Relaxed structures: KGeAsBr2

In KGeAsBr2 at 1.5 GPa, every As atom was replaced by P, Sb or Bi. Each began in the structure of KGeAsBr2, and the atoms and the lattice relaxed at 1.5 GPa within its symmetry.

KGePBr2 (P-6m2), at 1.5 GPa, relaxed in PBE (VASP):
{"group": "P-6m2", "cell": {"a": 4.197, "c": 9.494}, "sites": [["Br", "2h", "1/3", "2/3", 0.2864], ["Ge", "1c", "1/3", "2/3", 0], ["K", "1f", "2/3", "1/3", 0.5], ["P", "1a", 0, 0, 0]]}

KGeSbBr2 (P-6m2), at 1.5 GPa, relaxed in PBE (VASP):
{"group": "P-6m2", "cell": {"a": 4.725, "c": 9.109}, "sites": [["Br", "2h", "1/3", "2/3", 0.3023], ["Ge", "1c", "1/3", "2/3", 0], ["K", "1f", "2/3", "1/3", 0.5], ["Sb", "1a", 0, 0, 0]]}

KGeBiBr2 (P-6m2), at 1.5 GPa, relaxed in PBE (VASP):
{"group": "P-6m2", "cell": {"a": 4.854, "c": 9.062}, "sites": [["Bi", "1a", 0, 0, 0], ["Br", "2h", "1/3", "2/3", 0.3047], ["Ge", "1c", "1/3", "2/3", 0], ["K", "1f", "2/3", "1/3", 0.5]]}
